Relaxed structures from a DFT study of CH2OH adsorbed on Rh(111) precovered with 6.0 CO per nm²

They can include metastable forms and reference structures, such as a clean host or a free molecule. Learned potentials proposed many of the starting structures, and made any amorphous part.

A slab (C7H3O7Rh64), relaxed in rev-vdW-DF2 with the first 32 atoms held:
81
Lattice="10.7803 0 0 -5.3901 9.336 0 0 0 22.5" pbc="T T F"
Rh 0 1.556 6
Rh 2.695 1.556 6
Rh 5.39 1.556 6
Rh 8.085 1.556 6
Rh -1.347 3.89 6
Rh 1.347 3.89 6
Rh 4.043 3.89 6
Rh 6.738 3.89 6
Rh -2.695 6.224 6
Rh 0 6.224 6
Rh 2.695 6.224 6
Rh 5.39 6.224 6
Rh -4.043 8.558 6
Rh -1.348 8.558 6
Rh 1.348 8.558 6
Rh 4.043 8.558 6
Rh 1.347 0.778 8.2
Rh 4.043 0.778 8.2
Rh 6.738 0.778 8.2
Rh 9.433 0.778 8.2
Rh 0 3.112 8.2
Rh 2.695 3.112 8.2
Rh 5.39 3.112 8.2
Rh 8.085 3.112 8.2
Rh -1.347 5.446 8.2
Rh 1.347 5.446 8.2
Rh 4.043 5.446 8.2
Rh 6.738 5.446 8.2
Rh -2.695 7.78 8.2
Rh 0 7.78 8.2
Rh 2.695 7.78 8.2
Rh 5.39 7.78 8.2
Rh 0.001 0 10.365
Rh -1.344 2.332 10.359
Rh 1.338 2.334 10.361
Rh 4.032 2.347 10.363
Rh 6.728 2.339 10.361
Rh -2.679 4.657 10.401
Rh -0.003 4.67 10.372
Rh 2.696 4.67 10.36
Rh 5.395 4.674 10.363
Rh -1.354 7.009 10.361
Rh 1.348 7.004 10.371
Rh 4.037 7.008 10.368
Rh 6.729 7.006 10.376
Rh -2.698 9.328 10.355
Rh -0.001 9.333 10.371
Rh 2.686 9.331 10.362
Rh 1.348 3.914 12.541
Rh -4.063 8.636 12.519
Rh 2.671 1.545 12.584
Rh -0.017 1.586 12.643
Rh 8.063 1.569 12.564
Rh -1.354 3.84 12.586
Rh 4.039 3.872 12.583
Rh 6.738 3.93 12.582
Rh -0.003 6.241 12.642
Rh -1.388 8.546 12.585
Rh 1.327 8.606 12.582
Rh 4.049 8.576 12.582
Rh 5.378 1.562 12.666
Rh -2.716 6.237 12.659
Rh 2.681 6.234 12.683
Rh 5.38 6.234 12.684
C 6.769 0.796 14.027
C 3.993 2.342 14.002
C 1.342 5.422 14.03
C -1.357 7.033 14.04
C 6.73 5.419 14.08
C 4.041 7.038 14.058
C -0.318 2.111 14.64
O -1.025 3.371 14.712
H 9.815 1.34 15.079
H 0.654 2.189 15.147
H -0.418 4.054 15.088
O 6.878 0.754 15.204
O 3.876 2.395 15.18
O 1.238 5.199 15.199
O -1.342 7.129 15.219
O 4.035 7.204 15.229
O 6.743 5.295 15.253

A slab (C7H3O7Rh64), relaxed in rev-vdW-DF2 with the first 32 atoms held:
81
Lattice="10.7803 0 0 -5.3901 9.336 0 0 0 22.5" pbc="T T F"
Rh 0 1.556 6
Rh 2.695 1.556 6
Rh 5.39 1.556 6
Rh 8.085 1.556 6
Rh -1.347 3.89 6
Rh 1.347 3.89 6
Rh 4.043 3.89 6
Rh 6.738 3.89 6
Rh -2.695 6.224 6
Rh 0 6.224 6
Rh 2.695 6.224 6
Rh 5.39 6.224 6
Rh -4.043 8.558 6
Rh -1.348 8.558 6
Rh 1.348 8.558 6
Rh 4.043 8.558 6
Rh 1.347 0.778 8.2
Rh 4.043 0.778 8.2
Rh 6.738 0.778 8.2
Rh 9.433 0.778 8.2
Rh 0 3.112 8.2
Rh 2.695 3.112 8.2
Rh 5.39 3.112 8.2
Rh 8.085 3.112 8.2
Rh -1.347 5.446 8.2
Rh 1.347 5.446 8.2
Rh 4.043 5.446 8.2
Rh 6.738 5.446 8.2
Rh -2.695 7.78 8.2
Rh 0 7.78 8.2
Rh 2.695 7.78 8.2
Rh 5.39 7.78 8.2
Rh -0.004 0.01 10.386
Rh 2.696 0.003 10.363
Rh 5.382 0.002 10.37
Rh 8.082 0 10.358
Rh 1.335 2.327 10.377
Rh 4.029 2.335 10.372
Rh 6.735 2.327 10.369
Rh -1.35 2.35 10.385
Rh 0.001 4.665 10.373
Rh 2.689 4.663 10.374
Rh 5.377 4.662 10.351
Rh 8.073 4.672 10.362
Rh -4.043 7.002 10.382
Rh -1.36 7.005 10.359
Rh 1.347 7.001 10.364
Rh 4.047 7.015 10.366
Rh 1.347 3.881 12.514
Rh 6.713 3.923 12.496
Rh 2.687 1.567 12.59
Rh 5.402 1.566 12.596
Rh 8.073 1.554 12.594
Rh -1.379 3.921 12.578
Rh -0.009 6.244 12.564
Rh 2.683 6.231 12.599
Rh 5.398 6.22 12.587
Rh -4.049 8.55 12.647
Rh -1.38 8.552 12.575
Rh 4.069 8.563 12.6
Rh -0.032 1.605 12.694
Rh 4.035 3.899 12.669
Rh -2.656 6.175 12.654
Rh 1.345 8.576 12.655
C 6.744 0.819 14.031
C 1.344 6.973 13.994
C 5.357 7.714 14.02
C -2.652 9.324 13.994
C -0.179 1.706 14.525
C 4.054 3.903 14.513
C -2.364 5.721 14.652
O -1.719 4.427 14.751
H 8.41 3.763 15.061
H -1.674 6.46 15.082
O 2.805 0.04 15.178
O 6.746 0.937 15.212
H 7.443 5.711 15.164
O 1.299 6.869 15.175
O 5.298 7.667 15.204
O -0.281 1.771 15.672
O 4.076 3.905 15.666

A slab (C7H3O7Rh64), relaxed in rev-vdW-DF2 with the first 32 atoms held:
81
Lattice="10.7803 0 0 -5.3901 9.336 0 0 0 22.5" pbc="T T F"
Rh 0 1.556 6
Rh 2.695 1.556 6
Rh 5.39 1.556 6
Rh 8.085 1.556 6
Rh -1.347 3.89 6
Rh 1.347 3.89 6
Rh 4.043 3.89 6
Rh 6.738 3.89 6
Rh -2.695 6.224 6
Rh 0 6.224 6
Rh 2.695 6.224 6
Rh 5.39 6.224 6
Rh -4.043 8.558 6
Rh -1.348 8.558 6
Rh 1.348 8.558 6
Rh 4.043 8.558 6
Rh 1.347 0.778 8.2
Rh 4.043 0.778 8.2
Rh 6.738 0.778 8.2
Rh 9.433 0.778 8.2
Rh 0 3.112 8.2
Rh 2.695 3.112 8.2
Rh 5.39 3.112 8.2
Rh 8.085 3.112 8.2
Rh -1.347 5.446 8.2
Rh 1.347 5.446 8.2
Rh 4.043 5.446 8.2
Rh 6.738 5.446 8.2
Rh -2.695 7.78 8.2
Rh 0 7.78 8.2
Rh 2.695 7.78 8.2
Rh 5.39 7.78 8.2
Rh -1.349 7.018 10.35
Rh 5.383 0.001 10.379
Rh 1.34 2.337 10.355
Rh 4.036 2.343 10.359
Rh 6.732 2.332 10.371
Rh 9.429 2.33 10.367
Rh -0.001 4.669 10.373
Rh 2.694 4.668 10.37
Rh 5.39 4.664 10.358
Rh 8.073 4.663 10.356
Rh 1.346 7.005 10.368
Rh 4.031 7.011 10.355
Rh 6.729 7.007 10.369
Rh -5.374 9.318 10.389
Rh -2.685 9.335 10.365
Rh 2.687 9.334 10.371
Rh -2.679 6.196 12.54
Rh -0.003 1.546 12.589
Rh 2.66 1.568 12.563
Rh -1.366 3.88 12.59
Rh 1.337 3.911 12.578
Rh 4.034 3.869 12.587
Rh 6.715 3.931 12.609
Rh -0.02 6.241 12.59
Rh 5.376 6.219 12.64
Rh -1.405 8.499 12.645
Rh 4.044 8.536 12.572
Rh -4.027 8.603 12.591
Rh 1.296 8.586 12.589
Rh 8.064 1.544 12.661
Rh 5.378 1.557 12.653
Rh 2.678 6.232 12.665
C -1.329 2.345 14.002
C 3.988 2.373 13.991
C 1.313 5.43 14.025
C 6.765 5.431 13.998
C 4.046 7.022 14.039
C 6.718 0.759 14.07
C -2.003 8.367 14.639
O -3.442 8.506 14.719
H -1.688 7.42 15.097
H -3.821 7.683 15.105
H -1.55 9.241 15.125
O 6.699 0.647 15.246
O -1.234 2.398 15.181
O 3.88 2.38 15.172
O 1.199 5.39 15.2
O 6.894 5.561 15.178
O 4.08 7.152 15.216

A slab (C7H3O7Rh64), relaxed in rev-vdW-DF2 with the first 32 atoms held:
81
Lattice="10.7803 0 0 -5.3901 9.336 0 0 0 22.5" pbc="T T F"
Rh 0 1.556 6
Rh 2.695 1.556 6
Rh 5.39 1.556 6
Rh 8.085 1.556 6
Rh -1.347 3.89 6
Rh 1.347 3.89 6
Rh 4.043 3.89 6
Rh 6.738 3.89 6
Rh -2.695 6.224 6
Rh 0 6.224 6
Rh 2.695 6.224 6
Rh 5.39 6.224 6
Rh -4.043 8.558 6
Rh -1.348 8.558 6
Rh 1.348 8.558 6
Rh 4.043 8.558 6
Rh 1.347 0.778 8.2
Rh 4.043 0.778 8.2
Rh 6.738 0.778 8.2
Rh 9.433 0.778 8.2
Rh 0 3.112 8.2
Rh 2.695 3.112 8.2
Rh 5.39 3.112 8.2
Rh 8.085 3.112 8.2
Rh -1.347 5.446 8.2
Rh 1.347 5.446 8.2
Rh 4.043 5.446 8.2
Rh 6.738 5.446 8.2
Rh -2.695 7.78 8.2
Rh 0 7.78 8.2
Rh 2.695 7.78 8.2
Rh 5.39 7.78 8.2
Rh 5.389 4.668 10.345
Rh 2.702 0.007 10.362
Rh 8.064 0.004 10.354
Rh 10.773 0.004 10.376
Rh 1.336 2.33 10.351
Rh 4.037 2.337 10.368
Rh 6.733 2.343 10.366
Rh 9.424 2.332 10.37
Rh -2.686 4.66 10.414
Rh -0.01 4.677 10.358
Rh 2.698 4.673 10.359
Rh -4.043 7.003 10.386
Rh -1.361 7.002 10.362
Rh 1.335 7.006 10.359
Rh 4.047 7.006 10.366
Rh 0.003 9.334 10.396
Rh 1.339 3.884 12.54
Rh -0.025 6.252 12.499
Rh 2.672 1.546 12.589
Rh -0.017 1.608 12.648
Rh 8.075 1.552 12.565
Rh -1.306 3.891 12.586
Rh 4.032 3.933 12.589
Rh 6.7 3.917 12.59
Rh 2.669 6.231 12.6
Rh 5.395 6.234 12.6
Rh -4.071 8.589 12.595
Rh -1.363 8.567 12.598
Rh 4.03 8.581 12.584
Rh 5.361 1.572 12.652
Rh -2.679 6.224 12.699
Rh 1.367 8.522 12.678
C 2.655 4.653 13.942
C 3.961 0.776 14.024
C 6.746 2.361 13.981
C 5.369 7.822 13.981
C -2.556 6.216 14.535
C 1.511 8.323 14.508
C -0.299 2.092 14.646
O -0.885 3.411 14.748
H -0.187 4.04 15.028
H 9.752 1.382 15.059
O 2.555 4.625 15.131
O 3.888 0.737 15.205
H 0.666 2.055 15.17
O 6.866 2.391 15.161
O 5.344 7.836 15.168
O -2.458 6.193 15.684
O 1.589 8.212 15.652

A slab (C7H3O7Rh64), relaxed in rev-vdW-DF2 with the first 32 atoms held:
81
Lattice="10.7803 0 0 -5.3901 9.336 0 0 0 22.5" pbc="T T F"
Rh 0 1.556 6
Rh 2.695 1.556 6
Rh 5.39 1.556 6
Rh 8.085 1.556 6
Rh -1.347 3.89 6
Rh 1.347 3.89 6
Rh 4.043 3.89 6
Rh 6.738 3.89 6
Rh -2.695 6.224 6
Rh 0 6.224 6
Rh 2.695 6.224 6
Rh 5.39 6.224 6
Rh -4.043 8.558 6
Rh -1.348 8.558 6
Rh 1.348 8.558 6
Rh 4.043 8.558 6
Rh 1.347 0.778 8.2
Rh 4.043 0.778 8.2
Rh 6.738 0.778 8.2
Rh 9.433 0.778 8.2
Rh 0 3.112 8.2
Rh 2.695 3.112 8.2
Rh 5.39 3.112 8.2
Rh 8.085 3.112 8.2
Rh -1.347 5.446 8.2
Rh 1.347 5.446 8.2
Rh 4.043 5.446 8.2
Rh 6.738 5.446 8.2
Rh -2.695 7.78 8.2
Rh 0 7.78 8.2
Rh 2.695 7.78 8.2
Rh 5.39 7.78 8.2
Rh 4.04 2.342 10.347
Rh 2.689 9.333 10.349
Rh 0.002 0.007 10.365
Rh 2.683 0.006 10.363
Rh 5.389 0.003 10.375
Rh -1.346 2.332 10.364
Rh 1.339 2.327 10.364
Rh 6.73 2.336 10.366
Rh -2.684 4.66 10.4
Rh -0.005 4.673 10.351
Rh 2.7 4.672 10.361
Rh 5.383 4.676 10.37
Rh -1.353 7.009 10.363
Rh 1.35 7.006 10.371
Rh 4.04 7.007 10.367
Rh 6.735 7.002 10.372
Rh 1.327 3.904 12.539
Rh 8.072 1.548 12.564
Rh 2.702 1.562 12.575
Rh 5.373 1.602 12.587
Rh -1.304 3.903 12.581
Rh 4.003 3.869 12.59
Rh -2.718 6.205 12.585
Rh -0.043 6.243 12.578
Rh -4.056 8.601 12.583
Rh 1.325 8.56 12.582
Rh 4.03 8.597 12.574
Rh -0.046 1.601 12.65
Rh 6.72 3.911 12.664
Rh 2.698 6.237 12.689
Rh 5.405 6.253 12.68
Rh -1.357 8.566 12.669
C 2.663 0.037 14.002
C 6.733 2.31 13.995
C 2.622 4.539 13.98
C 4.113 7.132 14.042
C 0.021 7.745 14.026
C 6.757 5.456 14.084
C -0.365 2.104 14.644
O -0.971 3.419 14.723
H 9.696 1.391 15.068
H -0.306 4.06 15.052
O 2.553 0.104 15.181
H 0.601 2.092 15.167
O 6.766 2.187 15.173
O 2.545 4.459 15.165
O 4.067 7.258 15.216
O 0.109 7.693 15.205
O 6.871 5.513 15.256
